Relaxed point defects in KN30W19 (Amm2)

Each is one defect in a periodic cell, named by the atoms that it adds and removes. Nearby atoms may have rearranged, and its site needn't be the most stable one. Unless it was free, the lattice is the bulk crystal's, which may come from another functional.

One interstitial H atom (HK3N90W57), relaxed in r2SCAN with the lattice free:
151
Lattice="26.6982 -0.0062 0.1362 26.696 8.7395 0.1346 26.7344 13.111 7.7443" pbc="T T T"
W 37.557 8.738 0.214
N 29.011 2.805 0.286
N 29.048 5.737 0.334
N 29.117 8.725 0.256
W 32.594 8.7 0.314
H 28.137 8.775 0.513
W 18.331 4.373 0.841
N 21.973 4.361 0.82
N 22.139 7.348 0.769
N 14.618 1.401 0.875
W 18.359 1.506 0.913
N 21.943 1.468 0.902
K 26.704 4.192 1.017
N 12.098 4.373 0.986
N 14.619 4.375 0.975
W 35.08 4.375 1.013
N 38.792 7.338 1.027
N 41.313 7.345 1.012
N 38.792 10.144 1.026
N 31.395 10.205 1.037
N 31.398 4.399 1.109
W 35.063 7.231 1.101
W 45.028 7.227 1.051
N 31.328 7.262 1.051
W 35.056 10.245 1.091
W 23.213 2.757 1.569
W 50.121 8.817 1.626
W 13.362 2.872 1.736
N 17.078 2.959 1.768
N 19.576 3 1.776
W 23.361 5.642 1.756
N 17.075 5.783 1.774
N 19.581 5.755 1.769
N 36.319 8.743 1.841
N 43.789 8.741 1.807
N 46.302 8.718 1.792
N 36.345 5.774 1.944
W 40.059 5.87 1.872
W 30.091 6.084 1.939
N 33.789 8.731 1.9
W 40.058 8.742 1.947
N 33.82 11.722 1.931
N 36.328 11.71 1.94
N 33.842 5.76 1.969
W 56.924 11.448 2
W 30.254 8.763 2.113
N 24.417 7.338 2.479
W 15.879 4.37 2.586
W 21.007 4.378 2.558
N 24.322 4.358 2.592
N 51.214 10.148 2.718
W 37.567 13.113 2.744
N 28.933 7.288 2.838
N 28.92 10.191 2.774
W 59.247 13.041 2.945
N 55.793 13.071 2.869
N 14.628 5.772 3.412
W 18.358 5.878 3.448
N 22.112 5.95 3.377
W 45.041 8.741 3.5
N 48.736 11.615 3.516
N 41.324 11.714 3.548
W 35.09 8.743 3.569
N 41.33 8.741 3.647
N 22.118 8.787 3.587
N 31.475 8.752 3.608
W 35.066 11.611 3.633
W 45.047 11.614 3.581
N 38.804 11.711 3.56
N 38.805 14.514 3.56
N 38.808 8.741 3.657
K 26.749 8.851 3.732
N 31.489 11.64 3.653
N 57.986 14.502 3.671
W 61.79 14.62 3.77
W 23.501 7.295 4.105
W 50.07 10.361 4.21
N 17.096 7.343 4.306
N 19.61 7.371 4.295
W 30.221 10.358 4.345
N 43.792 13.116 4.348
N 46.296 13.114 4.303
W 40.073 7.239 4.408
N 43.792 10.145 4.442
N 46.304 10.144 4.427
W 40.072 10.243 4.408
W 56.719 13.022 4.41
N 33.82 13.137 4.394
N 36.34 13.114 4.378
N 33.85 10.121 4.514
N 36.353 10.151 4.48
W 40.069 13.114 4.483
W 49.78 13.145 4.528
N 60.547 16.099 4.641
N 63.054 16.077 4.618
W 56.772 16.191 4.673
W 20.876 8.788 5.149
N 24.275 8.764 5.059
N 51.082 14.642 5.244
W 42.589 8.742 5.257
N 51.064 11.743 5.281
N 28.898 11.702 5.366
N 55.725 14.518 5.395
W 64.284 17.482 5.422
N 55.832 17.487 5.512
W 59.164 17.48 5.47
N 22.099 10.225 5.912
W 45.057 13.108 6.031
K 53.285 13.253 5.95
N 48.715 16.019 6.033
N 41.341 10.141 6.085
W 45.066 10.25 6.126
W 35.105 13.114 6.085
N 48.725 13.07 6.09
W 45.071 15.983 6.117
N 38.818 16.084 6.098
N 41.339 16.086 6.083
N 38.818 13.113 6.194
N 41.341 13.116 6.184
N 65.517 18.884 6.235
N 58.116 15.929 6.27
W 61.792 15.978 6.304
N 58.092 18.965 6.29
W 61.796 18.98 6.301
N 31.261 13.061 6.378
W 49.887 14.768 6.832
W 40.085 11.612 6.945
N 46.319 14.502 6.948
W 40.083 14.616 6.944
N 43.814 17.484 6.88
N 46.334 17.495 6.894
W 50.073 20.136 6.903
N 43.795 11.703 6.977
N 46.293 11.722 6.982
N 33.833 14.489 7.021
N 36.356 14.512 7.018
N 43.813 14.519 6.976
W 56.768 14.667 6.952
N 60.55 17.483 7.047
W 56.759 20.211 6.966
W 49.94 17.462 7.059
N 63.058 17.48 7.053
W 66.783 17.48 7.156
N 60.534 20.449 7.153
N 63.054 20.453 7.152
W 57.028 17.437 7.327
N 51.064 13.141 7.69
N 51.236 16.01 7.726
W 42.602 13.112 7.788
W 47.628 13.171 7.807
N 51.25 18.956 7.797
